Relaxed structures: amorphous Ta50La45Hf5 oxide

A learned potential made each cell by melting and quenching, and DFT then relaxed it at 0 K.

A cell of the glass, with its volume free (HfLa15O67Ta17), relaxed in r2SCAN+rVV10:
100
Lattice="11.3387 0 0 0 11.3387 0 0 0 11.3387" pbc="T T T"
O 0.722 0.865 0.058
O 9.731 2.751 0.544
O 5.3 9.023 0.47
O 0.91 8.065 0.563
O 7.891 7.819 0.668
O 3.015 5.179 0.774
Ta 0.331 2.639 0.926
La 3.351 7.558 0.91
O 3.039 10.322 0.89
O 5.186 3.101 1.023
Ta 7.253 6.175 1.199
O 5.249 0.161 1.353
O 2.256 2.669 1.617
O 7.62 1.422 1.738
La 0.635 10.274 1.707
O 0.375 4.351 1.827
O 8.665 5.136 1.815
La 7.18 9.815 1.802
La 10.84 6.521 2.039
O 9.68 9.818 2.248
Ta 5.758 1.927 2.251
Ta 2.476 4.459 2.441
O 5.911 6.557 2.447
O 11.044 1.629 2.509
Ta 3.836 10.748 2.677
O 1.958 6.334 2.976
O 2.794 8.96 2.998
O 2.147 0.067 3.244
La 9.039 3.196 3.154
O 4.115 4.342 3.259
O 5.226 9.796 3.5
O 4.539 1.136 3.565
O 9.133 7.425 3.639
O 0.226 8.354 3.602
O 6.635 2.813 3.692
O 10.395 5.088 4.057
Ta 9.675 9.332 4.07
O 7.884 9.819 4.224
O 1.674 3.758 4.287
Ta 2.074 7.794 4.37
La 0.891 1.51 4.486
La 5.52 5.577 4.563
O 7.826 4.768 4.724
O 10.842 10.803 4.675
Ta 9.112 6.053 5.007
O 3.847 7.436 5.004
O 9.888 2.364 5.241
O 1.332 6.268 5.631
La 5.907 9.233 5.701
La 5.864 1.985 5.826
O 7.574 7.236 5.823
O 3.686 4.36 5.913
O 1.549 8.848 5.928
Ta 1.749 4.541 6.012
O 9.855 8.896 6.171
O 1.691 0.243 6.37
Hf 0.128 10.12 6.529
O 6.496 11.308 6.476
O 0.428 3.4 6.833
O 9.842 6.184 6.775
O 6.002 4.237 6.923
O 3.923 10.077 7.005
Ta 9.88 2.329 7.095
O 4.059 1.674 7.345
O 8.013 2.085 7.297
O 10.516 0.554 7.473
Ta 8.662 7.658 7.501
O 4.862 6.753 7.611
Ta 4.379 4.97 7.697
Ta 2.995 0.24 7.762
O 7.253 8.943 7.781
O 2.404 4.989 7.977
La 2.852 8.17 8.043
O 9.665 3.72 8.428
O 0.694 9.97 8.474
La 7.644 11.18 8.461
O 7.85 6.415 8.64
O 1.65 1.172 8.936
O 9.678 8.495 8.935
La 7.355 4.119 8.963
O 0.919 7.239 9.038
La 0.127 4.953 9.094
O 4.882 4.243 9.321
O 3.099 10.316 9.427
Ta 0.171 0.183 9.639
O 5.847 10.253 9.577
O 9.803 1.029 9.795
La 6.166 7.837 9.805
O 3.863 7.584 10.028
O 7.257 2.019 10.115
Ta 11.124 8.11 10.219
O 4.365 1.127 10.359
O 0.933 3.461 10.592
La 3.389 3.131 10.732
O 10.377 6.508 10.819
O 10.999 10.02 10.792
Ta 4.427 10.678 10.763
O 6.583 5.578 10.933
O 8.105 10.877 11.167
Ta 8.475 1.349 11.285

A cell of the glass, with its volume free (Hf2La16O68Ta16), relaxed in r2SCAN+rVV10:
102
Lattice="11.4544 0 0 0 11.4544 0 0 0 11.4544" pbc="T T T"
La 6.976 6.106 0.147
O 2.988 0.912 0.166
O 7.647 0.735 0.302
O 2.721 5.571 0.435
O 1.35 3.053 0.607
Ta 10.246 7.494 0.611
La 9.973 3.883 0.666
O 2.567 8.405 0.798
Ta 1.085 1.052 0.871
La 4.185 3.079 1.001
O 8.5 8.169 1.228
O 8.135 4.75 1.634
O 11.227 8.815 1.579
La 3.788 10.23 1.757
O 6.349 10.175 1.813
O 1.48 11.008 1.933
Ta 7.32 0.652 2.141
O 5.491 1.438 2.057
O 10.541 6.281 2.07
O 11.053 1.348 2.162
La 1.454 6.998 2.453
O 8.64 10.638 2.451
O 6.734 7.093 2.613
O 8.482 2.004 2.73
Ta 7.495 8.953 2.842
O 4.676 5.421 2.884
O 10.716 3.928 2.956
O 3.419 2.814 3.232
O 3.712 8.034 3.179
La 10.956 10.348 3.183
La 8.884 5.571 3.605
O 3.558 0.038 3.658
Ta 10.269 2.258 3.795
Ta 5.125 7.067 3.795
O 9.035 8.585 3.944
O 2.051 5.33 3.974
Ta 4.749 1.398 4.079
O 6.498 0.54 4.187
O 0.838 8.625 4.206
O 6.092 8.909 4.208
Ta 3.672 4.357 4.446
O 5.36 3.274 4.705
O 0.41 2.142 4.827
O 9.59 0.698 4.893
O 9.352 3.559 4.963
O 10.577 6.69 5.254
O 4.505 6.104 5.356
La 0.362 4.471 5.602
O 7.444 7.187 5.59
O 2.68 3.571 5.826
O 4.466 0.984 5.93
La 7.347 2.712 5.908
Ta 0.908 8.025 6
Hf 9.202 8.033 5.956
O 8.635 9.921 6.298
La 6.006 10.479 6.315
La 2.007 1.293 6.488
O 7.228 4.902 6.507
O 2.473 8.749 6.593
O 1.333 6.329 6.722
Ta 9.496 0.116 6.796
O 11.416 11.32 6.812
O 7.462 0.609 6.974
O 10.981 8.584 7.17
O 9.435 2.055 7.418
Ta 7.052 6.456 7.431
La 3.514 6.681 7.578
O 5.725 8.003 7.623
O 10.216 4.79 7.655
O 0.678 2.757 7.765
O 4.204 4.53 7.883
O 8.72 7.182 7.874
O 6.617 3.02 8.217
O 4.491 10.662 8.304
Ta 10.498 3.213 8.554
O 9.51 11.157 8.74
O 2.198 0.498 8.844
O 6.344 5.598 9.05
La 10.896 6.658 9.006
La 0.24 10.411 9.069
Ta 5.27 3.845 9.197
O 6.899 10.409 9.235
La 7.619 1.288 9.336
O 1.971 5.84 9.337
O 1.441 8.439 9.446
Hf 5.424 9.064 9.449
Ta 3.822 0.309 9.753
O 5.072 1.722 9.777
O 4.059 7.496 9.841
O 11.429 4.267 10.044
O 9.359 2.745 10.065
O 3.282 3.462 10.088
O 10.213 8.639 10.399
Ta 1.823 4.427 10.659
Ta 2.357 7.418 10.699
O 6.676 8.246 10.718
O 4.315 10.224 10.808
O 9.346 6.077 10.93
La 8.297 9.917 10.945
O 0.094 0.419 10.956
O 5.685 4.154 11.099
O 0.526 6.707 11.348

A cell of the glass, with its volume free (HfLa15O67Ta17), relaxed in r2SCAN+rVV10:
100
Lattice="11.3419 0 0 0 11.3419 0 0 0 11.3419" pbc="T T T"
Hf 1.636 1.27 0.146
Ta 8.173 5.544 0.212
O 2.516 9.184 0.42
O 8.099 3.543 0.499
O 5.233 3.202 0.551
La 7.524 9.911 0.615
O 3.293 5.278 0.716
Ta 0.304 9.659 0.71
O 8.108 7.358 0.823
O 6.113 5.702 0.874
O 8.568 1.011 0.986
Ta 6.713 2.119 0.97
O 5.628 8.547 1.225
O 9.816 9.682 1.417
O 0.442 0.067 1.541
O 5.977 0.438 1.589
La 0.651 4.183 1.654
O 9.567 5.302 1.657
O 0.701 8.107 1.769
O 1.948 2.229 1.879
Ta 6.463 7.263 2.273
La 3.182 8.309 2.643
O 10.121 2.893 2.655
La 9.976 7.55 2.779
O 7.189 2.835 2.902
La 9.871 0.562 2.96
Ta 8.702 4.097 3.048
La 4.96 4.375 3.015
O 7.402 5.57 2.979
O 4.933 6.75 3.233
O 7.619 8.453 3.181
O 0.305 5.836 3.347
O 4.607 9.996 3.431
Ta 5.612 0.146 3.501
O 2.666 4.335 3.567
O 1.838 9.866 3.618
O 4.7 1.812 3.7
O 7.507 11.241 3.752
La 2.287 1.996 4.164
O 10.392 9.792 4.267
O 0.26 0.831 4.667
Ta 1.515 5.406 4.711
O 2.456 7.025 4.681
O 9.206 4.467 4.785
O 0.544 3.532 4.948
Ta 0.749 10.352 4.969
O 9.301 7.41 5.141
La 8.137 9.488 5.293
O 5.366 4.179 5.356
O 9.02 1.875 5.5
O 5.584 0.084 5.563
O 2.597 0.064 5.699
La 6.658 2.195 5.947
Ta 10.376 3.044 6.017
O 0.325 6.025 6.177
O 2.737 4.686 6.349
O 0.947 9.375 6.552
Ta 9.865 6.523 6.667
Ta 4.073 11.018 6.732
O 4.15 9.218 6.84
Ta 4.46 4.396 7.03
O 4.392 2.354 7.121
La 2.483 7.394 7.119
O 9.239 10.631 7.164
O 9.769 4.511 7.309
O 6.916 9.429 7.261
O 11.243 2.251 7.408
O 4.753 6.258 7.352
O 8.029 6.335 7.541
O 6.638 3.847 7.668
O 10.322 7.812 7.827
O 6.585 0.747 7.987
Ta 7.806 10.723 8.365
O 3.461 0.017 8.51
Ta 8.043 4.695 8.548
La 11.219 9.908 8.6
O 1.691 5.96 8.711
La 6.007 7.788 8.67
O 2.217 8.865 9.047
La 0.673 3.925 9.065
O 8.867 3.037 9.218
O 4.361 4.232 9.192
La 4.599 1.89 9.505
O 9.287 0.203 9.672
O 7.682 9.409 9.754
O 6.775 5.372 9.918
O 4.961 9.573 9.944
O 9.226 5.558 10.048
O 2.216 2.557 10.088
O 4.303 6.853 10.139
Ta 3.226 10.083 10.171
O 6.921 1.511 10.542
O 11.128 8.635 10.544
O 1.049 10.903 10.456
Ta 9.19 1.807 10.621
La 1.706 6.966 10.682
Ta 4.712 5.218 10.848
O 10.967 2.201 11.042
O 0.496 5.079 11.034
O 3.474 0.425 11.166
